Relaxed point defects in Bi4O4Se3 (Amm2)

Each is one defect in a periodic cell, named by the atoms that it adds and removes. Nearby atoms may have rearranged, and its site needn't be the most stable one. Unless it was free, the lattice is the bulk crystal's, which may come from another functional.

Fe in place of one Bi atom (Bi19FeO20Se15, charge +3), loosely relaxed in r2SCAN:
55
Lattice="-8.3791 -1.9613 6.6411 -8.3791 -1.9613 -6.6411 8.3791 -7.8453 0" pbc="T T T"
Bi -0.054 -9.818 -6.584
Bi -4.097 -5.852 -6.418
O -4.212 -7.725 -5.199
O -4.242 -3.807 -5.126
Bi -1.99 -7.853 -4.152
Bi -6.339 -3.828 -4.153
Bi -6.306 -7.597 -4.083
Bi -10.273 -3.891 -4.012
Se 0.153 -5.743 -2.677
Se -8.37 -5.873 -2.593
Se -3.892 -9.733 -2.428
Se -0.566 -9.725 -2.329
Se -5.297 -5.883 -1.978
Se -3.316 -1.958 -1.953
Se -2.858 -5.943 -1.88
Se -5.789 -1.874 -1.912
Bi -8.398 -7.801 0.041
Bi 0.034 -3.916 0.048
Bi -8.291 -3.85 0.088
Bi 0.134 -7.953 0.176
Bi -4.014 -7.871 0.219
Bi -4.072 -3.903 0.211
Bi 4.242 -7.92 0.264
Bi -12.469 -3.899 0.304
O -6.29 -7.874 1.025
O -1.959 -3.955 1.145
O -14.739 -3.885 1.126
O -6.241 -3.674 1.113
O -8.422 -9.789 1.184
O -1.89 -7.96 1.164
O 6.327 -7.87 1.204
O -10.419 -7.745 1.175
O 0.132 -5.917 1.172
O -8.339 -5.8 1.191
O 2.062 -3.863 1.209
O -10.366 -3.801 1.165
O 0.004 -1.92 1.221
O 2.163 -8.247 1.288
O -4.201 -9.846 1.509
O -4.059 -5.958 1.466
O -8.181 -2.017 1.465
O -4.209 -2.025 1.512
Fe -6.123 -2.08 1.992
Bi -6.349 -9.788 2.411
Bi -1.911 -5.835 2.448
Bi -6.307 -6.049 2.472
Bi -1.789 -9.881 2.616
Bi -10.182 -5.912 2.63
Se 2.267 -8.864 4.108
Se -5.58 -3.738 4.127
Se 0.148 -7.697 4.161
Se -8.631 -3.926 4.218
Se -3.21 -3.912 4.46
Se -5.211 -7.737 4.564
Se -2.787 -7.766 4.864

Fe in place of one Bi atom (Bi19FeO20Se15, charge +2, atomic moments summing to 4.7 μB), loosely relaxed in r2SCAN:
55
Lattice="-8.3791 -1.9613 6.6411 -8.3791 -1.9613 -6.6411 8.3791 -7.8453 0" pbc="T T T"
Bi 0.006 -9.801 -6.544
Bi -4.122 -5.833 -6.368
O -4.168 -7.787 -5.171
O -4.153 -3.903 -5.052
Bi -1.923 -7.815 -4.144
Bi -6.361 -3.917 -4.082
Bi -10.282 -3.879 -4.016
Se -8.329 -5.77 -2.673
Se 0.094 -5.792 -2.619
Se -0.507 -9.795 -2.398
Se -4.23 -9.983 -2.33
Se -5.341 -5.95 -1.966
Se -3.161 -1.94 -2.012
Se -2.897 -5.955 -1.894
Se -11.227 -5.856 -1.873
Se -5.638 -1.935 -1.919
Bi 0.035 -7.809 0.001
Bi -8.353 -3.895 0.025
Bi -8.358 -7.802 0.063
Bi -4.105 -3.916 0.148
Bi 0.036 -3.882 0.055
Bi 4.286 -7.793 0.176
Bi -4.116 -7.848 0.264
Bi -12.49 -3.913 0.37
O 2.098 -7.867 1.104
O -6.298 -7.817 1.124
O -2.009 -3.94 1.122
O -6.302 -3.832 1.145
O -8.391 -9.752 1.208
O 0.192 -9.758 1.169
O -10.365 -7.79 1.218
O -1.941 -7.839 1.159
O 6.348 -7.834 1.196
O 0.073 -5.851 1.17
O -8.338 -5.84 1.187
O -14.72 -3.884 1.195
O 2.07 -3.919 1.195
O -10.336 -3.834 1.193
O -0.002 -1.914 1.244
O -4.307 -1.958 1.326
O -4.138 -5.915 1.485
O -4.178 -9.785 1.574
Fe -6.237 -1.927 1.68
Bi -1.923 -5.835 2.441
Bi -6.326 -9.74 2.516
Bi 2.066 -5.857 2.458
Bi -6.331 -5.832 2.488
Bi -1.769 -9.793 2.607
Bi -10.231 -5.888 2.585
Se 0.153 -7.71 4.08
Se -8.458 -3.833 4.133
Se -6.267 -1.48 4.186
Se -5.284 -7.776 4.587
Se -2.85 -7.795 4.75
Se -5.266 -3.986 4.71
